Relaxed structures from a DFT study of interstitial H near the interface of nitrided SiO2 on the polar faces of 4H-SiC

They can include metastable forms and reference structures, such as a clean host or a free molecule. Learned potentials proposed many of the starting structures, and made any amorphous part.

A periodic cell (C83H4N13O62Si122, net moment 1 μB), relaxed in HSE06:
284
Lattice="11.0972 0 0 -0.4268 11.089 0 -0.4669 -0.38 26.8402" pbc="T T T"
C 7.978 0.696 0.571
C 2.022 2.064 0.74
C 3.28 7.292 0.708
C 0.196 7.942 0.692
C 10.117 2.939 0.82
C 6.332 6.522 0.769
C 1.195 5.063 0.897
N 8.352 8.79 0.922
N 5.384 9.574 0.902
N 10.525 10.975 0.928
N 4.986 1.385 0.958
N 7.077 3.614 0.995
N 4.172 4.291 1.009
N 9.228 5.83 1.038
N 2.427 10.256 0.973
Si 9.712 1.138 1.341
Si 5.01 7.859 1.311
Si 1.973 8.553 1.349
Si 10.027 9.29 1.316
Si 7.083 10.012 1.289
Si 1.557 0.332 1.389
Si 6.663 1.909 1.371
Si 3.74 2.597 1.4
Si 8.028 7.082 1.439
Si 4.115 10.767 1.393
Si 0.748 3.335 1.453
Si 8.758 4.142 1.453
Si 5.822 4.785 1.459
Si 2.924 5.523 1.456
Si -0.183 6.254 1.492
C 9.652 1.147 3.241
C 4.962 7.784 3.222
C 1.959 8.509 3.248
C 10.095 9.25 3.233
C 7.096 10.042 3.211
C 1.543 0.395 3.276
C 6.677 1.871 3.265
C 3.677 2.606 3.29
C 0.713 3.345 3.32
C 8.8 4.098 3.322
C 5.823 4.842 3.326
C 2.847 5.577 3.321
C -0.153 6.299 3.343
C 7.949 7.068 3.309
C 4.106 10.749 3.275
Si 6.239 0.156 3.896
Si 3.248 0.886 3.918
Si 0.263 1.62 3.914
Si 8.371 2.367 3.913
Si 5.387 3.104 3.922
Si 2.415 3.844 3.942
Si 10.512 4.574 3.948
Si 7.524 5.339 3.944
Si 4.545 6.077 3.928
Si 1.554 6.801 3.93
Si 9.658 7.551 3.93
Si 6.664 8.311 3.88
Si 3.673 9.021 3.88
Si 0.688 9.756 3.895
Si 8.804 10.502 3.868
C 6.223 0.16 5.792
C 3.235 0.897 5.81
C 0.248 1.633 5.807
C 8.359 2.373 5.806
C 5.37 3.114 5.811
C 2.39 3.857 5.826
C 10.5 4.589 5.83
C 7.509 5.34 5.825
C 4.522 6.084 5.814
C 1.537 6.815 5.818
C 9.643 7.556 5.816
C 6.645 8.303 5.781
C 3.66 9.028 5.783
C 0.679 9.767 5.795
C 8.787 10.507 5.775
Si 1.528 0.405 6.431
Si 9.637 1.14 6.423
Si 6.647 1.882 6.425
Si 3.66 2.621 6.442
Si 0.681 3.358 6.444
Si 8.785 4.101 6.434
Si 5.794 4.846 6.43
Si 2.814 5.586 6.442
Si -0.174 6.322 6.437
Si 7.926 7.071 6.425
Si 4.94 7.809 6.422
Si 1.957 8.541 6.431
Si 10.066 9.284 6.421
Si 7.074 10.022 6.41
Si 4.088 10.754 6.422
C 1.516 0.418 8.321
C 9.625 1.149 8.31
C 6.628 1.894 8.308
C 3.638 2.63 8.328
C 0.666 3.368 8.331
C 8.77 4.112 8.312
C 5.773 4.851 8.311
C 2.794 5.589 8.327
C -0.187 6.33 8.32
C 7.912 7.075 8.312
C 4.923 7.811 8.307
C 1.943 8.55 8.322
C 10.054 9.294 8.307
C 7.057 10.027 8.297
C 4.073 10.763 8.316
Si 10.911 -0.075 8.949
Si 7.908 0.663 8.928
Si 10.049 2.88 8.938
Si 7.055 3.624 8.928
Si 9.199 5.842 8.937
Si 6.196 6.579 8.935
Si 0.228 8.06 8.947
Si 8.342 8.807 8.928
Si 5.348 9.528 8.944
Si 4.915 1.407 8.95
Si 1.933 2.137 8.982
Si 4.066 4.354 8.955
Si 1.086 5.097 8.963
Si 3.219 7.313 8.956
Si 2.362 10.276 8.955
C 10.903 -0.064 10.846
C 7.888 0.673 10.81
C 4.889 1.424 10.843
C 10.032 2.89 10.819
C 7.039 3.637 10.806
C 4.05 4.358 10.845
C 9.193 5.853 10.826
C 6.18 6.582 10.824
C 0.21 8.073 10.84
C 8.328 8.821 10.81
C 5.328 9.524 10.842
C 1.907 2.145 10.9
C 1.072 5.104 10.859
C 3.201 7.31 10.851
C 2.349 10.282 10.85
Si 9.603 1.166 11.423
Si 6.605 1.918 11.424
Si 8.748 4.121 11.416
Si 5.753 4.856 11.445
Si 7.895 7.093 11.401
Si 7.033 10.038 11.437
Si 4.059 10.782 11.448
Si 1.502 0.411 11.534
Si 3.606 2.659 11.524
Si 0.616 3.389 11.503
Si 2.781 5.582 11.492
Si -0.196 6.35 11.48
Si 4.9 7.791 11.495
Si 1.919 8.552 11.457
Si 10.027 9.313 11.459
C 7.88 7.101 13.248
C 9.577 1.171 13.282
C 6.591 1.934 13.287
C 8.719 4.132 13.29
C 5.747 4.862 13.334
C 1.919 8.557 13.324
C 7.014 10.044 13.316
C 4.059 10.796 13.323
C 3.572 2.691 13.442
C 0.56 3.419 13.409
C 2.78 5.571 13.378
C -0.192 6.383 13.388
C 4.88 7.777 13.432
C 9.995 9.341 13.363
C 1.504 0.392 13.498
Si 7.447 5.383 13.828
Si 6.183 0.209 13.918
Si 8.305 2.411 13.883
Si 9.555 7.619 13.906
Si 3.621 9.083 13.907
Si 8.695 10.569 13.928
Si 3.24 0.939 14.024
Si 0.164 1.658 13.976
Si 5.332 3.162 13.991
Si 10.367 4.679 13.976
Si 1.582 6.83 14.011
Si 6.611 8.312 13.958
Si 0.602 9.709 14.049
Si 2.219 3.94 14.132
Si 4.469 6.011 14.079
O 7.547 5.512 15.448
H 6.655 8.32 15.434
O 8.332 2.229 15.517
O 3.438 9.225 15.533
O 3.585 1.008 15.643
O 10.056 4.918 15.603
N 9.342 7.606 15.615
O 8.496 10.751 15.565
N 6.266 0.425 15.658
O 4.556 5.634 15.717
N 2.021 6.913 15.725
N 0.588 9.232 15.747
N 5.361 3.096 15.752
C 1.704 4.152 16.016
Si 8.937 6.006 16.14
Si 7.887 0.789 16.152
H 0.901 3.426 16.18
Si 2.131 8.557 16.202
Si 5.03 1.46 16.28
H 2.505 3.786 16.657
Si -0.56 8.262 16.65
Si 5.07 4.468 16.761
Si 1.305 5.819 16.902
O 0.028 6.833 17.225
O 7.945 0.925 17.726
O 8.582 6.087 17.689
O 6.159 5.125 17.765
O 2.265 8.687 17.77
O 4.941 1.447 17.898
O 4.035 3.863 17.921
O 10.074 8.996 18.021
Si 7.174 6.149 18.476
O 1.562 5.545 18.557
O 6.526 7.639 18.563
O 0.624 0.138 18.688
Si 4.074 2.493 18.801
O 2.609 1.838 19.034
Si 7.819 0.282 19.188
Si 10.236 10.092 19.185
O 6.22 10.243 19.203
Si 2.633 8.774 19.317
O 4.198 8.447 19.479
Si 5.789 8.709 19.536
O 8.795 10.678 19.513
Si 1.893 0.529 19.627
O 2.44 10.318 19.768
O 7.647 5.697 19.942
Si 0.927 6.222 19.935
O 1.614 7.717 20.012
O 10.382 6.013 20.053
O 7.645 1.552 20.163
O 4.722 2.696 20.254
Si 9.028 5.373 20.726
O -0.307 9.591 20.652
O 9.109 3.744 20.848
O 1.322 0.765 21.137
O 6.212 8.414 21.058
Si 8.081 2.584 21.335
O 1.379 5.593 21.374
Si 5.263 2.533 21.761
O 6.7 3.277 21.848
Si 0.235 10.547 21.864
O 7.681 10.36 22.071
O 5.559 0.992 22.167
O 8.746 5.981 22.197
Si 6.673 9.144 22.403
O 8.77 1.745 22.539
O 10.563 -0.121 22.836
O 4.159 3.05 22.807
O 1.334 9.861 22.833
Si 9.016 0.218 23.013
Si 1.419 5.726 22.981
O 5.432 9.743 23.244
O 7.452 8.068 23.266
Si 7.854 6.529 23.413
Si 5.363 0.157 23.536
O 1.993 4.327 23.512
O 2.416 6.903 23.454
O 6.51 5.659 23.681
O 3.8 0.154 23.846
O 0.033 6.021 23.758
Si 3.316 3.613 24.056
Si 2.103 10.328 24.181
O 8.6 -0.09 24.563
O 8.746 6.549 24.739
O 4.653 7.278 24.667
O 6.166 0.806 24.802
O 4.316 4.641 24.803
Si 5.393 5.843 24.83
Si 3.06 7.497 24.801
O 2.636 9.03 24.961
O 1.588 0.133 25.137
O 2.717 2.516 25.09
Si 10.203 6.017 25.087
O -0.005 2.158 25.237
O 8.324 2.289 25.346
Si 7.628 0.806 25.523
O 9.977 4.449 25.484
Si 1.475 1.651 25.697
Si 9.76 2.884 25.837
O 2.596 6.69 26.139
O -0.264 7.116 26.142
O 6.171 5.897 26.238
H 0.771 4.683 26.648

A periodic cell (C83H4N13O62Si122, charge -1), relaxed in HSE06:
284
Lattice="11.0972 0 0 -0.4268 11.089 0 -0.4669 -0.38 26.8402" pbc="T T T"
C 7.979 0.696 0.571
C 2.023 2.064 0.738
C 3.281 7.292 0.709
C 0.197 7.941 0.691
C 10.118 2.939 0.82
C 6.332 6.521 0.769
C 1.196 5.062 0.895
N 8.353 8.79 0.92
N 5.384 9.573 0.9
N 10.526 10.975 0.926
N 4.987 1.385 0.956
N 7.077 3.614 0.993
N 4.173 4.291 1.007
N 9.229 5.829 1.035
N 2.427 10.255 0.971
Si 9.713 1.137 1.343
Si 5.01 7.859 1.313
Si 10.027 9.289 1.318
Si 7.083 10.011 1.291
Si 1.558 0.331 1.391
Si 6.663 1.909 1.374
Si 3.741 2.596 1.402
Si 8.029 7.081 1.44
Si 1.973 8.553 1.35
Si 4.115 10.766 1.395
Si 0.749 3.335 1.454
Si 8.758 4.142 1.455
Si 5.823 4.785 1.461
Si 2.925 5.523 1.458
Si -0.183 6.254 1.494
C 9.652 1.147 3.24
C 4.962 7.784 3.221
C 1.959 8.508 3.246
C 10.095 9.249 3.231
C 7.097 10.042 3.209
C 1.544 0.395 3.275
C 6.678 1.871 3.263
C 3.678 2.605 3.289
C 0.714 3.345 3.318
C 8.801 4.098 3.321
C 5.824 4.842 3.325
C 2.848 5.576 3.32
C -0.152 6.299 3.341
C 7.949 7.068 3.307
C 4.106 10.748 3.274
Si 6.24 0.156 3.899
Si 3.249 0.885 3.921
Si 0.264 1.62 3.918
Si 8.372 2.367 3.917
Si 5.388 3.103 3.925
Si 2.416 3.844 3.945
Si 7.524 5.339 3.948
Si 4.545 6.076 3.931
Si 1.555 6.801 3.934
Si 9.658 7.551 3.934
Si 6.665 8.311 3.883
Si 3.674 9.02 3.883
Si 0.688 9.756 3.898
Si 8.805 10.502 3.872
Si 10.513 4.574 3.952
C 6.224 0.16 5.789
C 3.236 0.897 5.809
C 0.249 1.633 5.805
C 8.36 2.373 5.805
C 5.37 3.113 5.81
C 2.391 3.856 5.824
C 10.5 4.589 5.828
C 7.509 5.34 5.824
C 4.523 6.084 5.812
C 1.537 6.814 5.816
C 9.644 7.557 5.814
C 6.646 8.303 5.779
C 3.661 9.028 5.782
C 0.679 9.767 5.793
C 8.788 10.507 5.773
Si 1.528 0.405 6.438
Si 9.638 1.14 6.429
Si 6.648 1.882 6.43
Si 3.66 2.62 6.448
Si 8.786 4.101 6.44
Si 5.795 4.845 6.436
Si 2.814 5.585 6.447
Si -0.173 6.322 6.443
Si 7.927 7.071 6.431
Si 4.941 7.808 6.426
Si 1.957 8.54 6.435
Si 10.067 9.285 6.427
Si 7.075 10.022 6.415
Si 4.089 10.755 6.426
Si 0.682 3.358 6.452
C 1.517 0.418 8.32
C 9.626 1.149 8.309
C 6.628 1.894 8.306
C 3.637 2.63 8.327
C 0.666 3.368 8.33
C 8.771 4.111 8.312
C 5.774 4.85 8.31
C 2.795 5.588 8.325
C -0.187 6.331 8.318
C 7.913 7.075 8.311
C 4.924 7.81 8.305
C 1.943 8.549 8.318
C 10.055 9.295 8.306
C 7.058 10.026 8.295
C 4.075 10.763 8.312
Si 7.909 0.663 8.936
Si 10.051 2.879 8.95
Si 7.056 3.623 8.934
Si 9.201 5.841 8.943
Si 6.197 6.579 8.94
Si 8.343 8.808 8.933
Si 5.349 9.528 8.948
Si 10.912 -0.072 8.961
Si 4.915 1.406 8.955
Si 1.931 2.136 8.994
Si 4.066 4.353 8.961
Si 1.086 5.096 8.971
Si 3.219 7.313 8.96
Si 0.229 8.06 8.953
Si 2.363 10.276 8.961
C 10.903 -0.061 10.847
C 7.889 0.674 10.806
C 4.889 1.424 10.84
C 10.032 2.89 10.82
C 7.04 3.637 10.807
C 4.051 4.358 10.844
C 9.194 5.852 10.827
C 6.182 6.581 10.823
C 3.202 7.31 10.849
C 0.21 8.074 10.84
C 8.33 8.822 10.811
C 5.329 9.524 10.839
C 2.349 10.283 10.841
C 1.906 2.145 10.9
C 1.072 5.102 10.855
Si 6.607 1.914 11.427
Si 8.753 4.117 11.425
Si 5.753 4.854 11.448
Si 7.898 7.093 11.405
Si 7.035 10.043 11.44
Si 4.055 10.781 11.448
Si 9.612 1.169 11.456
Si 3.599 2.656 11.528
Si 0.612 3.38 11.537
Si 2.777 5.58 11.494
Si -0.191 6.348 11.484
Si 4.9 7.792 11.496
Si 1.92 8.557 11.458
Si 10.03 9.321 11.467
Si 1.497 0.417 11.567
C 7.883 7.101 13.249
C 9.579 1.176 13.288
C 6.588 1.935 13.285
C 8.721 4.132 13.294
C 5.747 4.862 13.335
C 1.92 8.555 13.323
C 7.016 10.043 13.314
C 4.062 10.795 13.319
C 3.568 2.689 13.441
C 0.556 3.418 13.404
C 2.782 5.569 13.377
C -0.193 6.386 13.387
C 4.882 7.776 13.428
C 9.996 9.347 13.366
C 1.508 0.389 13.477
Si 7.451 5.38 13.827
Si 6.182 0.208 13.913
Si 8.317 2.398 13.881
Si 9.561 7.626 13.903
Si 3.622 9.085 13.9
Si 8.7 10.593 13.928
Si 3.218 0.931 14.016
Si 5.326 3.157 13.984
Si 10.384 4.665 13.973
Si 1.582 6.83 14.003
Si 6.614 8.316 13.953
Si 0.609 9.735 14.041
Si 2.197 3.933 14.128
Si 4.467 6.011 14.073
Si 0.162 1.653 14.253
O 7.547 5.517 15.449
H 6.654 8.318 15.43
O 8.293 2.239 15.52
O 3.446 9.22 15.528
O 3.579 1.001 15.636
O 10.063 4.928 15.602
N 9.348 7.608 15.616
O 8.467 10.737 15.569
N 6.255 0.421 15.657
N 5.349 3.095 15.749
O 4.562 5.643 15.716
N 2.02 6.916 15.719
N 0.594 9.237 15.745
C 1.7 4.159 16.018
Si 7.878 0.792 16.143
Si 8.943 6.007 16.131
H 0.899 3.422 16.154
Si 2.132 8.559 16.19
Si 5.018 1.456 16.267
Si -0.552 8.268 16.642
H 2.49 3.774 16.659
Si 5.065 4.468 16.75
Si 1.306 5.818 16.889
O 0.039 6.846 17.237
O 7.93 0.925 17.724
O 8.585 6.09 17.685
O 6.157 5.123 17.762
O 2.284 8.688 17.762
O 4.93 1.444 17.891
O 4.038 3.87 17.927
O 10.075 8.999 18.02
Si 7.174 6.146 18.463
O 1.565 5.546 18.557
O 6.523 7.636 18.565
O 0.621 0.145 18.698
Si 4.074 2.495 18.792
O 2.61 1.846 19.049
Si 7.816 0.282 19.179
Si 10.233 10.096 19.178
O 6.218 10.241 19.214
Si 2.633 8.777 19.308
O 4.197 8.447 19.496
Si 5.788 8.705 19.536
O 8.792 10.68 19.515
Si 1.893 0.532 19.625
O 2.438 10.32 19.768
O 7.644 5.695 19.935
Si 0.927 6.228 19.92
O 1.609 7.724 20.009
O 10.381 6.015 20.055
O 7.643 1.548 20.166
O 4.729 2.693 20.249
Si 9.026 5.375 20.716
O -0.314 9.593 20.652
O 9.108 3.745 20.851
O 1.327 0.765 21.142
O 6.218 8.407 21.06
Si 8.082 2.582 21.331
O 1.377 5.601 21.369
Si 5.264 2.53 21.753
O 6.702 3.273 21.852
Si 0.234 10.546 21.859
O 7.683 10.357 22.076
O 5.558 0.99 22.166
O 8.742 5.983 22.191
Si 6.675 9.142 22.402
O 8.772 1.745 22.539
O 10.566 -0.121 22.839
O 4.16 3.046 22.803
O 1.331 9.858 22.833
Si 9.019 0.219 23.013
Si 1.417 5.729 22.972
O 5.432 9.741 23.243
O 7.45 8.067 23.273
Si 7.853 6.528 23.408
Si 5.365 0.156 23.534
O 1.993 4.329 23.502
O 2.414 6.904 23.454
O 6.508 5.659 23.68
O 3.801 0.152 23.846
O 0.033 6.019 23.757
Si 3.315 3.613 24.048
Si 2.101 10.327 24.178
O 8.604 -0.089 24.564
O 8.746 6.544 24.735
O 4.652 7.278 24.663
O 6.168 0.804 24.8
O 4.314 4.641 24.797
Si 5.392 5.843 24.828
Si 3.059 7.496 24.8
O 2.635 9.03 24.96
O 1.59 0.134 25.134
O 2.714 2.517 25.083
Si 10.203 6.015 25.085
O -0.006 2.156 25.236
O 8.323 2.289 25.346
Si 7.629 0.804 25.525
O 9.978 4.446 25.481
Si 1.476 1.651 25.697
Si 9.76 2.883 25.839
O 2.597 6.69 26.138
O -0.265 7.116 26.139
O 6.168 5.897 26.236
H 0.773 4.683 26.647

A periodic cell (C83H3N13O62Si122), relaxed in r2SCAN:
283
Lattice="11.0972 0 0 -0.4268 11.089 0 -0.4669 -0.38 26.8402" pbc="T T T"
C 7.977 0.702 0.557
C 2.023 2.067 0.725
C 3.285 7.292 0.697
C 0.206 7.949 0.684
C 10.123 2.943 0.8
C 6.341 6.521 0.757
N 4.991 1.388 0.936
C 1.203 5.064 0.877
N 8.36 8.793 0.899
N 5.391 9.576 0.878
N 10.53 10.979 0.907
N 7.083 3.615 0.975
N 4.178 4.293 0.987
N 9.238 5.832 1.016
N 2.433 10.258 0.953
Si 9.716 1.143 1.32
Si 5.018 7.859 1.285
Si 1.982 8.557 1.332
Si 10.033 9.293 1.296
Si 7.089 10.015 1.267
Si 1.563 0.335 1.37
Si 6.667 1.911 1.355
Si 3.744 2.598 1.378
Si 0.753 3.338 1.435
Si 8.766 4.143 1.432
Si 5.829 4.786 1.439
Si 2.93 5.524 1.438
Si 8.038 7.083 1.418
Si 4.122 10.768 1.37
Si -0.173 6.257 1.472
C 9.66 1.148 3.227
C 4.972 7.784 3.205
C 1.969 8.509 3.235
C 10.104 9.251 3.22
C 7.106 10.042 3.196
C 1.552 0.395 3.262
C 6.686 1.872 3.252
C 3.686 2.606 3.275
C 0.721 3.346 3.306
C 8.81 4.099 3.306
C 5.832 4.843 3.311
C 2.857 5.577 3.307
C -0.142 6.3 3.327
C 7.96 7.069 3.293
C 4.116 10.749 3.258
Si 6.249 0.156 3.883
Si 3.259 0.885 3.903
Si 0.273 1.621 3.901
Si 8.381 2.368 3.9
Si 5.397 3.105 3.91
Si 2.424 3.844 3.929
Si 10.522 4.575 3.936
Si 7.533 5.34 3.931
Si 4.555 6.076 3.915
Si 1.565 6.801 3.918
Si 9.668 7.551 3.918
Si 6.675 8.31 3.866
Si 3.685 9.021 3.867
Si 0.698 9.756 3.882
Si 8.813 10.503 3.855
C 6.237 0.16 5.784
C 3.248 0.895 5.8
C 0.26 1.632 5.799
C 8.372 2.373 5.798
C 5.384 3.113 5.803
C 2.403 3.856 5.817
C 10.512 4.588 5.821
C 7.521 5.339 5.816
C 4.535 6.082 5.806
C 1.549 6.813 5.811
C 9.656 7.554 5.809
C 6.658 8.301 5.774
C 3.673 9.027 5.775
C 0.691 9.765 5.787
C 8.8 10.506 5.768
Si 1.541 0.403 6.421
Si 9.649 1.139 6.415
Si 6.661 1.882 6.419
Si 3.675 2.62 6.432
Si 0.694 3.358 6.437
Si 8.797 4.102 6.428
Si 5.808 4.845 6.426
Si 2.826 5.584 6.437
Si -0.161 6.321 6.434
Si 7.94 7.069 6.422
Si 4.954 7.807 6.417
Si 1.97 8.538 6.425
Si 10.08 9.281 6.415
Si 7.087 10.02 6.404
Si 4.102 10.753 6.414
C 1.532 0.413 8.316
C 9.64 1.147 8.308
C 6.646 1.893 8.307
C 3.657 2.629 8.321
C 0.681 3.366 8.329
C 8.786 4.111 8.31
C 5.79 4.849 8.31
C 2.808 5.587 8.326
C -0.172 6.327 8.322
C 7.929 7.071 8.312
C 4.939 7.808 8.305
C 1.957 8.546 8.321
C 10.07 9.288 8.307
C 7.073 10.024 8.296
C 4.09 10.761 8.313
Si 10.925 -0.081 8.941
Si 7.922 0.66 8.927
Si 4.934 1.405 8.949
Si 10.062 2.88 8.935
Si 7.074 3.623 8.935
Si 9.216 5.839 8.947
Si 6.212 6.577 8.939
Si 8.357 8.803 8.93
Si 5.364 9.525 8.944
Si 2.38 10.271 8.949
Si 1.954 2.135 8.968
Si 4.084 4.353 8.955
Si 1.101 5.095 8.967
Si 3.235 7.311 8.958
Si 0.244 8.053 8.954
C -0.179 -0.072 10.847
C 7.903 0.668 10.819
C 4.913 1.423 10.842
C 10.046 2.886 10.823
C 7.064 3.637 10.817
C 4.069 4.356 10.843
C 9.213 5.849 10.842
C 6.198 6.581 10.829
C 8.346 8.817 10.817
C 5.346 9.523 10.845
C 1.934 2.138 10.887
C 1.089 5.097 10.875
C 3.218 7.308 10.854
C 0.229 8.061 10.854
C 2.372 10.273 10.854
Si 9.612 1.159 11.407
Si 6.625 1.921 11.438
Si 7.913 7.088 11.417
Si 7.05 10.03 11.449
Si 1.529 0.401 11.493
Si 3.633 2.66 11.53
Si 0.639 3.377 11.482
Si 8.771 4.124 11.453
Si 5.771 4.854 11.454
Si 2.804 5.579 11.506
Si -0.179 6.338 11.519
Si 4.917 7.79 11.505
Si 1.937 8.541 11.475
Si 10.044 9.299 11.471
Si 4.084 10.783 11.456
C 9.596 1.16 13.308
C 6.622 1.934 13.302
C 8.766 4.139 13.334
C 5.766 4.861 13.335
C 7.9 7.098 13.262
C 1.939 8.556 13.338
C 7.033 10.043 13.331
C 4.079 10.801 13.328
C 3.6 2.691 13.438
C 0.592 3.381 13.421
C 2.806 5.575 13.379
C -0.163 6.37 13.434
C 4.898 7.783 13.441
C 10.013 9.327 13.377
C 1.524 0.383 13.529
Si 0.21 1.647 13.677
Si 7.46 5.38 13.85
Si 6.201 0.211 13.935
Si 8.324 2.433 13.913
Si 9.574 7.601 13.937
Si 3.639 9.09 13.924
Si 3.276 0.956 14.034
Si 5.351 3.166 14.003
Si 6.627 8.307 13.977
Si 8.713 10.541 13.954
Si 10.442 4.673 14.105
Si 4.487 6.015 14.086
Si 1.615 6.819 14.058
Si 0.615 9.682 14.073
Si 2.242 3.968 14.188
O 8.368 2.214 15.541
O 7.475 5.562 15.469
H 6.665 8.329 15.452
O 3.455 9.274 15.545
N 9.343 7.609 15.643
O 8.518 10.749 15.587
N 6.273 0.427 15.677
O 3.591 1.008 15.653
O 9.931 4.889 15.677
O 4.581 5.66 15.717
N 2.09 6.957 15.746
N 5.372 3.101 15.762
N 0.599 9.242 15.771
C 1.546 4.308 15.852
Si 7.893 0.78 16.179
H 0.999 3.433 16.216
Si 8.871 6.025 16.177
Si 2.161 8.588 16.234
Si 5.032 1.47 16.301
Si -0.54 8.243 16.677
Si 5.012 4.471 16.768
Si 1.376 5.799 16.895
O 0.082 6.832 17.224
O 8.53 6.128 17.725
O 7.941 0.911 17.752
O 6.107 5.107 17.8
O 2.292 8.757 17.798
O 4.923 1.458 17.917
O 3.95 3.86 17.886
O 10.073 8.973 18.045
Si 7.115 6.144 18.506
O 1.581 5.535 18.573
O 6.467 7.636 18.582
O 0.605 0.123 18.715
Si 4.028 2.516 18.793
O 2.576 1.84 19.058
Si 7.8 0.273 19.221
Si 10.219 10.07 19.211
O 6.185 10.247 19.241
Si 2.612 8.791 19.359
O 8.771 10.649 19.536
O 4.169 8.447 19.561
Si 5.76 8.707 19.575
Si 1.867 0.534 19.66
O 2.422 10.332 19.832
Si 0.914 6.22 19.922
O 7.606 5.691 19.969
O 10.363 6.018 20.042
O 1.571 7.73 20.013
O 7.639 1.556 20.181
O 4.704 2.738 20.238
Si 9.011 5.389 20.729
O -0.33 9.574 20.683
O 9.099 3.759 20.871
O 6.228 8.393 21.084
O 1.281 0.771 21.169
Si 8.072 2.595 21.352
O 1.37 5.589 21.366
Si 5.244 2.548 21.743
O 6.686 3.285 21.861
Si 0.217 10.535 21.888
O 5.535 0.998 22.139
O 7.662 10.373 22.075
O 8.747 6.024 22.195
Si 6.663 9.15 22.424
O 8.769 1.752 22.554
O 4.137 3.058 22.795
O 1.327 9.84 22.841
O 10.551 -0.139 22.873
Si 9.005 0.221 23.023
Si 1.415 5.739 22.969
O 5.408 9.754 23.245
O 7.441 8.093 23.316
Si 7.848 6.547 23.417
O 2.428 6.912 23.434
Si 5.343 0.176 23.518
O 1.973 4.343 23.534
O 6.504 5.663 23.657
O 0.023 6.053 23.734
O 3.779 0.175 23.835
Si 3.305 3.619 24.053
Si 2.101 10.323 24.181
O 8.581 -0.092 24.572
O 4.663 7.282 24.677
O 6.149 0.836 24.783
O 4.315 4.64 24.802
Si 5.398 5.839 24.818
O 8.733 6.541 24.751
Si 3.066 7.497 24.79
O 2.656 9.034 24.967
O 1.579 0.12 25.141
O 2.715 2.51 25.083
Si 10.204 6.023 25.069
O -0.014 2.142 25.213
O 8.312 2.304 25.331
Si 7.609 0.821 25.512
O 9.994 4.447 25.456
Si 1.469 1.645 25.683
Si 9.759 2.886 25.813
O 2.583 6.673 26.115
O -0.249 7.124 26.118
O 6.202 5.88 26.217
H 0.785 4.685 26.628
